Relaxed structures: Pm-3m RuAl(100) on Fm-3m SrS(100)

2 cells of RuAl(100) on 1 of SrS(100), with [01-1] along [011]; the film is strained by +1.1% and +1.1% in the plane and −0.8% along its normal. The learned potential PET-MAD placed the film on the substrate, for up to three pairs of terminations. DFT then relaxed up to 6 Å on each side of the interface, with the rest of the substrate held and the rest of the film rigid, and the same atoms of each slab alone.

The interface (8 Al, 8 Ru, 6 S and 6 Sr atoms), relaxed in r2SCAN+rVV10:
28
Lattice="4.2603 0 0 0 4.2603 0 0 0 40.96" pbc="T T F"
S 0.004 0.003 6.744
Sr 2.134 2.133 6.79
Sr 0.005 0.004 9.732
S 2.133 2.134 9.748
S 0 0 12.754
Sr 2.13 2.13 12.754
Sr 0 0 15.767
S 2.13 2.13 15.767
S 0.001 4.258 18.748
Sr 2.131 2.127 18.778
Sr 0 4.255 21.72
S 2.131 2.123 21.853
Ru 1.392 1.083 24.156
Ru 2.881 3.15 24.156
Al 3.353 1.033 25.645
Al 0.92 3.197 25.645
Ru 1.131 1.06 27.045
Ru 3.143 3.17 27.046
Al 3.23 1.045 28.543
Al 1.044 3.185 28.543
Ru 1.072 1.05 29.99
Ru 3.202 3.18 29.99
Al 3.202 1.049 31.421
Al 1.072 3.179 31.421
Ru 1.071 1.047 32.982
Ru 3.201 3.177 32.982
Al 3.201 1.05 34.217
Al 1.071 3.18 34.217

The strained slab of Pm-3m RuAl(100) alone (8 Al and 8 Ru atoms), relaxed in r2SCAN+rVV10:
16
Lattice="4.2603 0 0 0 4.2603 0 0 0 24" pbc="T T F"
Ru 0.733 1.044 7.011
Ru 3.542 3.174 7.011
Al 3.056 1.044 8.485
Al 1.218 3.174 8.485
Ru 1.014 1.044 9.865
Ru 3.26 3.174 9.865
Al 3.175 1.044 11.366
Al 1.099 3.174 11.366
Ru 1.072 1.044 12.8
Ru 3.202 3.174 12.8
Al 3.202 1.043 14.232
Al 1.072 3.174 14.232
Ru 1.071 1.041 15.792
Ru 3.201 3.171 15.792
Al 3.201 1.044 17.027
Al 1.071 3.174 17.027

The interface (8 Al, 8 Ru, 6 S and 6 Sr atoms), relaxed in r2SCAN+rVV10:
28
Lattice="4.2603 0 0 0 4.2603 0 0 0 40.96" pbc="T T F"
S 0.004 0.003 6.568
Sr 2.134 2.133 6.614
Sr 0.005 0.004 9.556
S 2.133 2.134 9.572
S 0 0 12.578
Sr 2.13 2.13 12.578
Sr 0 0 15.591
S 2.13 2.13 15.591
Sr 2.134 2.127 18.598
S 0.003 4.257 18.583
Sr 0.005 4.255 21.526
S 2.139 2.126 21.606
Al 2.156 2.129 24.254
Al 0.029 0.001 24.576
Ru 2.159 0 25.63
Ru 0.027 2.13 25.63
Al 0.029 0 27.226
Al 2.157 2.13 27.164
Ru 2.159 0 28.651
Ru 0.028 2.13 28.651
Al 0.028 0 30.091
Al 2.158 2.13 30.091
Ru 2.16 0 31.576
Ru 0.03 2.13 31.576
Al 2.16 2.13 33.036
Al 0.03 4.26 33.036
Ru 2.162 0 34.402
Ru 0.032 2.13 34.402

The strained slab of Pm-3m RuAl(100) alone (8 Al and 8 Ru atoms), relaxed in r2SCAN+rVV10:
16
Lattice="4.2603 0 0 0 4.2603 0 0 0 23.04" pbc="T T F"
Al 0.03 0.009 6.555
Al 2.16 2.139 6.555
Ru 2.16 0.009 7.739
Ru 0.03 2.139 7.739
Al 0.03 0.009 9.318
Al 2.16 2.139 9.318
Ru 2.16 0.009 10.767
Ru 0.03 2.139 10.767
Al 0.03 0.009 12.21
Al 2.16 2.139 12.21
Ru 2.163 0.01 13.694
Ru 0.033 2.14 13.694
Al 0.032 0.009 15.154
Al 2.163 2.139 15.154
Ru 2.164 0.009 16.52
Ru 0.034 2.14 16.52
